Relaxed structures from a DFT study of a vacancy of O at the 180° domain wall on (010) in polar orthorhombic (Pca21) HfO2

They can include metastable forms and reference structures, such as a clean host or a free molecule. Learned potentials proposed many of the starting structures, and made any amorphous part.

The defect with the wall at one place (Hf72O143, charge +2), relaxed in r2SCAN+rVV10:
215
Lattice="5.0433 5.2312 0 -5.0433 5.2312 0 -0.0006 0.0002 45.3435" pbc="T T T"
O -1.286 1.549 -0.004
O -1.277 4.081 0.018
O 3.766 4.081 0.018
O -3.812 6.31 0.007
O 1.231 6.31 0.007
O -1.286 6.78 -0.004
Hf 0.048 2.54 1.206
Hf -2.464 5.338 1.21
Hf 2.58 5.338 1.21
Hf 0.048 7.771 1.206
O 1.783 1.918 2.233
O -0.743 5.98 2.239
O 4.301 5.98 2.239
O 1.783 7.15 2.233
O -0.795 3.392 2.841
O -3.319 4.505 2.841
O 1.724 4.505 2.841
O -0.795 8.623 2.841
Hf -2.535 2.794 3.868
Hf 2.508 2.794 3.868
Hf -0.013 5.104 3.872
Hf -0.013 10.336 3.872
O -1.267 1.436 4.874
O -3.79 6.469 4.874
O 1.253 6.468 4.874
O -1.267 6.667 4.874
O 1.274 3.859 5.255
O -1.249 4.046 5.255
O 3.794 4.046 5.255
O 1.274 9.09 5.255
Hf 0.003 2.483 6.207
Hf -2.517 5.427 6.205
Hf 2.526 5.427 6.205
Hf 0.004 7.714 6.207
O -0.695 0.729 7.219
O 1.827 1.953 7.22
O -0.697 5.961 7.222
O 1.827 7.184 7.22
O -0.676 3.337 7.939
O -3.199 4.581 7.939
O 1.845 4.581 7.939
O -0.675 8.569 7.939
Hf -2.505 2.823 8.88
Hf 2.539 2.823 8.88
Hf 0.019 5.099 8.883
Hf 0.017 10.329 8.881
O -1.256 1.426 9.886
O -3.776 6.5 9.889
O 1.265 6.498 9.89
O -1.255 6.661 9.892
O 1.298 3.876 10.296
O 3.818 4.048 10.295
O -1.226 4.051 10.293
O 1.297 9.111 10.295
Hf 0.018 2.486 11.205
Hf -2.503 5.442 11.205
Hf 2.543 5.439 11.21
Hf 0.021 7.725 11.21
O -0.681 0.743 12.244
O 1.842 7.189 12.242
O 1.824 1.949 12.265
O -0.693 5.988 12.255
O -0.647 3.351 12.948
O -3.162 4.601 12.963
O 1.88 4.588 12.964
O -0.631 8.58 12.968
Hf -2.463 2.84 13.872
Hf 2.588 2.824 13.889
Hf 0.052 5.1 13.874
Hf 0.066 10.356 13.891
O -1.224 1.462 14.9
O 1.287 6.497 14.909
O -3.732 6.483 15
O -1.227 6.676 14.954
O 1.343 3.837 15.309
O -3.688 3.869 15.317
O -1.178 4.094 15.303
O 3.865 4.084 15.298
Hf 0.029 2.502 16.241
Hf 2.553 5.442 16.197
Hf 0.074 7.736 16.197
Hf -2.455 5.42 16.272
O 4.239 6.04 17.281
O 1.783 7.151 17.331
O -0.786 6.136 17.417
O 1.624 1.799 17.549
O -0.702 3.454 17.884
O 1.844 4.542 17.892
O -0.618 8.701 17.887
O -3.139 4.537 17.988
Hf -4.944 5.147 18.804
Hf -2.367 2.775 18.918
Hf 2.741 2.859 18.851
Hf 0.136 5.111 18.896
O -0.765 1.571 19.914
O 1.404 6.377 20.064
O 1.347 3.58 20.197
O 3.845 4.261 20.187
O -1.426 6.763 20.193
O 1.33 9.04 20.237
O -1.152 4.192 20.258
Hf -0.025 7.896 21.416
Hf -0.071 2.686 21.476
Hf 2.434 5.158 21.471
Hf -2.448 5.121 21.595
O 1.401 1.546 22.291
O 1.069 4.2 22.644
O 3.809 6.261 22.601
O 1.265 6.786 22.632
O -1.431 8.819 22.604
O -1.47 3.608 22.668
O -3.958 4.181 22.657
O -1.233 6.237 22.793
Hf 4.888 5.132 23.968
Hf -2.576 7.688 23.963
Hf 2.424 7.736 24.038
Hf -0.05 5.198 24.088
O -3.822 6.211 25.007
O 1.098 3.561 25.099
O 3.59 4.047 25.076
O -1.425 4.097 25.122
O 1.089 8.817 25.119
O -1.34 1.409 25.246
O 1.188 6.278 25.265
O -1.371 6.662 25.318
Hf -2.716 5.085 26.439
Hf -0.223 2.711 26.476
Hf 2.37 5.019 26.475
Hf -0.174 7.911 26.486
O -1.945 3.323 27.411
O 3.137 3.31 27.429
O 0.597 4.466 27.394
O 0.571 9.716 27.371
O 0.751 1.786 27.95
O -1.81 5.949 28.014
O 3.239 5.975 27.999
O 0.711 7.043 28.035
Hf -0.082 0.114 29.109
Hf -0.082 5.346 29.12
Hf -2.597 7.638 29.123
Hf 2.439 7.651 29.13
O 1.147 3.774 30.029
O -1.373 3.989 30.042
O 3.672 3.991 30.038
O 1.146 9.016 30.031
O -3.855 6.41 30.407
O 1.193 6.41 30.43
O -1.328 6.588 30.428
O 3.718 6.59 30.417
Hf -0.09 2.748 31.456
Hf -2.612 5.029 31.459
Hf 2.435 5.025 31.458
Hf -0.088 7.98 31.457
O -1.917 3.265 32.384
O 3.129 3.263 32.386
O 0.607 4.511 32.384
O 0.606 9.745 32.384
O 0.647 1.88 33.099
O -1.88 5.897 33.105
O 3.165 5.9 33.101
O 0.641 7.115 33.106
Hf -0.056 0.138 34.132
Hf -0.056 5.368 34.132
Hf -2.578 7.648 34.134
Hf 2.464 7.648 34.134
O 1.192 3.811 35.053
O -1.331 3.978 35.053
O 3.712 3.979 35.053
O 1.192 9.043 35.053
O -1.305 1.359 35.459
O -3.828 6.432 35.46
O 1.216 6.431 35.461
O -1.305 6.59 35.461
Hf -0.055 2.76 36.457
Hf -2.576 5.035 36.459
Hf 2.467 5.035 36.459
Hf -0.055 7.991 36.458
O -1.882 3.279 37.409
O 0.638 4.521 37.408
O -1.882 8.51 37.409
O 0.638 9.752 37.408
O 0.652 1.9 38.129
O -1.871 5.903 38.129
O 3.173 5.903 38.129
O 0.652 7.131 38.129
Hf -0.046 0.145 39.132
Hf -0.046 5.376 39.132
Hf -2.568 7.662 39.134
Hf 2.475 7.662 39.134
O 1.21 3.813 40.093
O -1.313 3.999 40.094
O 3.73 3.999 40.094
O 1.21 9.044 40.093
O -1.299 1.391 40.474
O -3.821 6.422 40.474
O 1.222 6.422 40.474
O -1.299 6.622 40.474
Hf -0.03 2.754 41.467
Hf -2.551 5.065 41.472
Hf 2.493 5.065 41.472
Hf -0.03 7.986 41.467
O -1.761 3.358 42.51
O -4.285 4.462 42.511
O 0.758 4.462 42.511
O -1.761 8.589 42.51
O 0.694 1.878 43.108
O -1.831 5.941 43.114
O 3.212 5.941 43.114
O 0.694 7.109 43.108
Hf 2.414 2.521 44.128
Hf -0.098 5.319 44.133
Hf 4.946 5.319 44.133
Hf 2.414 7.752 44.128
O 1.241 3.778 45.336
O 1.241 9.009 45.336

The defect with the wall at one place (Hf72O143, charge +2), relaxed in r2SCAN+rVV10:
215
Lattice="5.0433 5.2312 0 -5.0433 5.2312 0 -0.0006 0.0002 45.3435" pbc="T T T"
O -1.309 1.546 0.002
O 1.215 3.777 0.001
O -1.306 4.077 0.011
O 3.738 4.077 0.011
O -3.832 6.308 0.006
O 1.211 6.308 0.006
O -1.309 6.777 0.002
O 1.215 9.009 0.001
Hf 0.029 2.531 1.21
Hf -2.488 5.33 1.212
Hf 2.555 5.33 1.212
Hf 0.029 7.763 1.21
O 1.763 1.905 2.234
O -0.76 5.964 2.237
O 4.283 5.964 2.236
O 1.763 7.136 2.234
O -0.815 3.379 2.841
O -3.338 4.49 2.841
O 1.705 4.49 2.841
O -0.815 8.61 2.841
Hf -2.553 2.779 3.87
Hf 2.491 2.779 3.87
Hf -0.031 5.09 3.872
Hf -0.031 10.321 3.872
O -1.283 1.419 4.87
O -3.804 6.453 4.87
O 1.239 6.452 4.87
O -1.282 6.651 4.87
O 1.257 3.844 5.253
O -1.266 4.028 5.253
O 3.778 4.028 5.253
O 1.256 9.075 5.253
Hf -0.01 2.464 6.205
Hf -2.532 5.41 6.204
Hf 2.512 5.41 6.204
Hf -0.01 7.695 6.205
O 1.817 1.936 7.213
O -0.706 5.94 7.215
O 4.339 5.939 7.213
O 1.817 7.167 7.213
O -0.685 3.316 7.935
O -3.208 4.56 7.934
O 1.836 4.561 7.935
O -0.685 8.548 7.935
Hf -2.515 2.802 8.877
Hf 2.53 2.802 8.877
Hf 0.008 5.077 8.879
Hf 0.007 10.308 8.877
O -1.263 1.401 9.876
O -3.783 6.478 9.878
O 1.258 6.477 9.879
O -1.263 6.636 9.881
O 1.288 3.856 10.29
O -1.236 4.024 10.287
O 3.809 4.022 10.289
O 1.287 9.091 10.288
Hf 0.013 2.461 11.196
Hf -2.509 5.42 11.198
Hf 2.536 5.416 11.203
Hf 0.015 7.699 11.203
O -0.677 0.712 12.23
O 1.831 1.93 12.246
O -0.685 5.954 12.236
O 1.846 7.169 12.226
O -0.646 3.32 12.942
O -3.163 4.575 12.955
O 1.881 4.566 12.958
O -0.633 8.549 12.963
Hf -2.468 2.815 13.864
Hf 2.577 2.801 13.883
Hf 0.047 5.071 13.867
Hf 0.058 10.321 13.882
O -1.224 1.421 14.879
O 1.289 6.478 14.885
O -1.231 6.638 14.92
O -3.733 6.466 14.963
O 1.334 3.824 15.306
O -3.696 3.855 15.308
O -1.188 4.048 15.291
O 3.859 4.037 15.3
Hf 0.027 2.462 16.219
Hf -2.458 5.398 16.243
Hf 2.562 5.425 16.189
Hf 0.079 7.692 16.176
O 4.311 5.963 17.247
O -0.711 6.037 17.317
O 1.85 7.167 17.275
O 1.688 1.807 17.474
O -0.692 3.384 17.889
O 1.868 4.551 17.897
O -0.594 8.619 17.913
O -3.131 4.537 18.004
Hf 2.703 2.861 18.837
Hf 0.09 10.292 18.825
Hf -2.393 2.783 18.923
Hf 0.093 5.056 18.886
O -0.855 1.475 19.903
O 1.372 6.404 19.947
O -1.389 6.641 20.011
O 1.338 3.611 20.183
O 3.86 4.123 20.239
O -3.69 3.909 20.329
O -1.131 4.045 20.27
Hf 0.007 7.738 21.298
Hf 0.023 2.565 21.434
Hf 2.556 5.349 21.376
Hf -2.28 5.153 21.578
O -3.292 6.947 22.161
O 1.751 7.101 22.314
O -0.663 6.046 22.386
O 4.203 6.058 22.385
O -1.075 3.553 22.816
O 1.529 4.33 22.794
O -0.927 8.643 22.846
O -3.455 4.435 23.015
Hf 2.454 2.709 23.964
Hf -0.109 10.303 24.032
Hf -0.061 5.07 24.084
Hf 2.392 7.97 24.06
O -3.817 6.392 24.932
O -1.297 1.445 24.984
O 1.238 6.372 24.979
O -1.298 6.646 24.957
O 1.157 3.752 25.248
O -1.371 4.021 25.314
O 3.638 4.007 25.268
O 1.125 9.008 25.361
Hf -0.084 2.465 26.398
Hf -2.634 5.346 26.393
Hf 2.452 5.343 26.413
Hf -0.111 7.674 26.414
O 1.644 1.836 27.365
O -0.893 5.95 27.37
O 4.174 5.955 27.37
O 1.627 7.059 27.387
O 1.595 4.436 27.929
O -0.922 8.59 27.943
O -0.905 3.332 27.962
O -3.417 4.461 27.97
Hf 2.435 2.679 29.058
Hf -0.085 5.119 29.054
Hf 2.438 7.914 29.058
Hf -0.073 10.354 29.064
O -1.308 1.47 30.167
O 1.059 3.65 30.214
O -1.464 4.159 30.22
O 3.577 4.157 30.21
O -3.827 6.338 30.16
O 1.215 6.329 30.152
O -1.306 6.706 30.154
O 1.055 8.878 30.221
Hf -0.241 2.688 31.498
Hf -2.761 5.128 31.5
Hf 2.285 5.133 31.493
Hf -0.247 7.913 31.5
O -1.923 3.368 32.476
O 3.117 3.368 32.472
O 0.598 4.457 32.47
O 0.595 9.687 32.472
O 0.774 1.782 32.983
O -1.744 6.045 32.977
O 3.294 6.041 32.983
O 0.775 7.014 32.983
Hf -0.099 0.14 34.133
Hf -0.097 5.371 34.131
Hf -2.621 7.686 34.134
Hf 2.423 7.684 34.135
O 1.132 3.796 35.079
O -1.39 4.032 35.08
O 3.653 4.032 35.08
O 1.132 9.026 35.08
O -3.88 6.43 35.443
O 1.163 6.429 35.444
O -1.358 6.629 35.442
O 3.685 6.629 35.445
Hf -0.11 2.771 36.475
Hf -2.632 5.059 36.475
Hf 2.412 5.059 36.476
Hf -0.111 8.001 36.474
O -1.922 3.301 37.426
O 3.121 3.301 37.426
O 0.599 4.529 37.426
O 0.599 9.761 37.426
O 0.628 1.905 38.127
O -1.894 5.927 38.127
O 3.148 5.927 38.128
O 0.628 7.136 38.127
Hf -0.082 0.156 39.143
Hf -0.083 5.388 39.144
Hf -2.604 7.677 39.144
Hf 2.439 7.678 39.144
O 1.172 3.822 40.102
O -1.35 4.013 40.102
O 3.694 4.013 40.102
O 1.172 9.054 40.102
O -1.334 1.404 40.48
O -3.856 6.432 40.479
O 1.187 6.432 40.48
O -1.334 6.635 40.48
Hf -0.064 2.763 41.478
Hf -2.585 5.075 41.48
Hf 2.458 5.075 41.48
Hf -0.064 7.994 41.478
O -1.795 3.367 42.515
O 0.726 4.472 42.515
O -1.795 8.598 42.515
O 0.726 9.703 42.515
O 0.667 1.888 43.114
O -1.856 5.951 43.116
O 3.187 5.951 43.116
O 0.667 7.119 43.114
Hf 2.392 2.524 44.137
Hf -0.126 5.322 44.139
Hf 4.917 5.322 44.139
Hf 2.392 7.756 44.137
